Relaxed structures: Nb5W4Al

One point defect at a time was put into Nb5W4Al: Nb vacancy (next to 4 Al, 6 Nb and 4 W); W vacancy (14-fold site); Al-on-W antisite (14-fold site). The perfect cell has 40 atoms. Its lattice was held, and the atoms relaxed.

Nb5W4Al (P4/mmm), relaxed in PBEsol:
{"group": "P4/mmm", "cell": {"a": 3.248, "c": 15.633}, "sites": [["Al", "1d", 0.5, 0.5, 0.5], ["Nb", "1a", 0, 0, 0], ["Nb", "2g", 0, 0, 0.2025], ["Nb", "2g", 0, 0, 0.401], ["W", "2h", 0.5, 0.5, 0.1019], ["W", "2h", 0.5, 0.5, 0.3063]]}

A neutral Nb vacancy (next to 4 Al, 6 Nb and 4 W) in Nb5W4Al (P4/mmm), 40-atom cell, relaxed in r2SCAN:
{"group": "I4mm", "cell": {"a": 6.543, "c": 31.447}, "sites": [["Al", "8c", 0.2316, 0.2316, 0.2475], ["Nb", "2a", 0, 0, 0.0005], ["Nb", "2a", 0, 0, 0.1028], ["Nb", "2a", 0, 0, 0.3035], ["Nb", "2a", 0, 0, 0.3991], ["Nb", "2a", 0, 0, 0.4999], ["Nb", "2a", 0, 0, 0.6021], ["Nb", "2a", 0, 0, 0.7015], ["Nb", "2a", 0, 0, 0.7964], ["Nb", "2a", 0, 0, 0.8979], ["Nb", "4b", 0, 0.5, 0.0006], ["Nb", "4b", 0, 0.5, 0.102], ["Nb", "4b", 0, 0.5, 0.2004], ["Nb", "4b", 0, 0.5, 0.2982], ["Nb", "4b", 0, 0.5, 0.3988], ["W", "8c", 0.2475, 0.2475, 0.1533], ["W", "8c", 0.2487, 0.2487, 0.847], ["W", "8c", 0.2499, 0.2499, 0.9496], ["W", "8c", 0.25, 0.25, 0.0516]]}

A neutral Nb vacancy (next to 4 Al, 6 Nb and 4 W) in Nb5W4Al (P4/mmm), 40-atom cell, relaxed in PBEsol:
{"group": "I4mm", "cell": {"a": 6.495, "c": 31.266}, "sites": [["Al", "8c", 0.2303, 0.2303, 0.2472], ["Nb", "2a", 0, 0, 0.0005], ["Nb", "2a", 0, 0, 0.1026], ["Nb", "2a", 0, 0, 0.3036], ["Nb", "2a", 0, 0, 0.3992], ["Nb", "2a", 0, 0, 0.5], ["Nb", "2a", 0, 0, 0.6024], ["Nb", "2a", 0, 0, 0.7019], ["Nb", "2a", 0, 0, 0.796], ["Nb", "2a", 0, 0, 0.8978], ["Nb", "4b", 0, 0.5, 0.0006], ["Nb", "4b", 0, 0.5, 0.102], ["Nb", "4b", 0, 0.5, 0.2004], ["Nb", "4b", 0, 0.5, 0.2981], ["Nb", "4b", 0, 0.5, 0.3988], ["W", "8c", 0.2474, 0.2474, 0.1533], ["W", "8c", 0.2486, 0.2486, 0.8472], ["W", "8c", 0.2499, 0.2499, 0.9497], ["W", "8c", 0.25, 0.25, 0.0516]]}

A neutral W vacancy (14-fold site) in Nb5W4Al (P4/mmm), 40-atom cell, relaxed in r2SCAN:
{"group": "I4mm", "cell": {"a": 6.543, "c": 31.447}, "sites": [["Al", "2a", 0, 0, 0.5018], ["Al", "2a", 0, 0, 0.9987], ["Al", "4b", 0, 0.5, 0.499], ["Nb", "8c", 0.2453, 0.2453, 0.449], ["Nb", "8c", 0.2477, 0.2477, 0.3518], ["Nb", "8c", 0.2492, 0.2492, 0.0493], ["Nb", "8c", 0.2495, 0.2495, 0.7506], ["Nb", "8c", 0.2499, 0.2499, 0.1488], ["W", "2a", 0, 0, 0.0968], ["W", "2a", 0, 0, 0.1993], ["W", "2a", 0, 0, 0.3006], ["W", "2a", 0, 0, 0.5965], ["W", "2a", 0, 0, 0.6989], ["W", "2a", 0, 0, 0.8013], ["W", "2a", 0, 0, 0.9041], ["W", "4b", 0, 0.5, 0.0965], ["W", "4b", 0, 0.5, 0.1994], ["W", "4b", 0, 0.5, 0.3021], ["W", "4b", 0, 0.5, 0.4035]]}

A neutral W vacancy (14-fold site) in Nb5W4Al (P4/mmm), 40-atom cell, relaxed in PBEsol:
{"group": "I4mm", "cell": {"a": 6.495, "c": 31.266}, "sites": [["Al", "2a", 0, 0, 0.5019], ["Al", "2a", 0, 0, 0.9983], ["Al", "4b", 0, 0.5, 0.499], ["Nb", "8c", 0.2449, 0.2449, 0.4489], ["Nb", "8c", 0.248, 0.248, 0.3519], ["Nb", "8c", 0.2488, 0.2488, 0.0493], ["Nb", "8c", 0.2496, 0.2496, 0.7506], ["Nb", "8c", 0.25, 0.25, 0.6489], ["W", "2a", 0, 0, 0.0971], ["W", "2a", 0, 0, 0.1994], ["W", "2a", 0, 0, 0.3006], ["W", "2a", 0, 0, 0.5967], ["W", "2a", 0, 0, 0.699], ["W", "2a", 0, 0, 0.8013], ["W", "2a", 0, 0, 0.9037], ["W", "4b", 0, 0.5, 0.0968], ["W", "4b", 0, 0.5, 0.1995], ["W", "4b", 0, 0.5, 0.302], ["W", "4b", 0, 0.5, 0.4032]]}

A neutral Al-on-W antisite (14-fold site) in Nb5W4Al (P4/mmm), 40-atom cell, relaxed in r2SCAN:
{"group": "I4mm", "cell": {"a": 6.543, "c": 31.447}, "sites": [["Al", "2a", 0, 0, 0.0014], ["Al", "2a", 0, 0, 0.3983], ["Al", "2a", 0, 0, 0.501], ["Al", "4b", 0, 0.5, 0.4997], ["Nb", "8c", 0.2458, 0.2458, 0.8507], ["Nb", "8c", 0.2483, 0.2483, 0.9506], ["Nb", "8c", 0.2496, 0.2496, 0.5497], ["Nb", "8c", 0.2497, 0.2497, 0.2501], ["Nb", "8c", 0.2498, 0.2498, 0.1489], ["W", "2a", 0, 0, 0.0969], ["W", "2a", 0, 0, 0.1995], ["W", "2a", 0, 0, 0.3031], ["W", "2a", 0, 0, 0.5966], ["W", "2a", 0, 0, 0.6984], ["W", "2a", 0, 0, 0.8], ["W", "2a", 0, 0, 0.9043], ["W", "4b", 0, 0.5, 0.0967], ["W", "4b", 0, 0.5, 0.1993], ["W", "4b", 0, 0.5, 0.3011], ["W", "4b", 0, 0.5, 0.4037]]}

A neutral Al-on-W antisite (14-fold site) in Nb5W4Al (P4/mmm), 40-atom cell, relaxed in PBEsol:
{"group": "I4mm", "cell": {"a": 6.495, "c": 31.266}, "sites": [["Al", "2a", 0, 0, 0.0012], ["Al", "2a", 0, 0, 0.3985], ["Al", "2a", 0, 0, 0.5009], ["Al", "4b", 0, 0.5, 0.4998], ["Nb", "8c", 0.2457, 0.2457, 0.8507], ["Nb", "8c", 0.2483, 0.2483, 0.9505], ["Nb", "8c", 0.2497, 0.2497, 0.2501], ["Nb", "8c", 0.2498, 0.2498, 0.5497], ["Nb", "8c", 0.2499, 0.2499, 0.1489], ["W", "2a", 0, 0, 0.0971], ["W", "2a", 0, 0, 0.1995], ["W", "2a", 0, 0, 0.3028], ["W", "2a", 0, 0, 0.5969], ["W", "2a", 0, 0, 0.6986], ["W", "2a", 0, 0, 0.7999], ["W", "2a", 0, 0, 0.9038], ["W", "4b", 0, 0.5, 0.097], ["W", "4b", 0, 0.5, 0.1993], ["W", "4b", 0, 0.5, 0.3009], ["W", "4b", 0, 0.5, 0.4034]]}
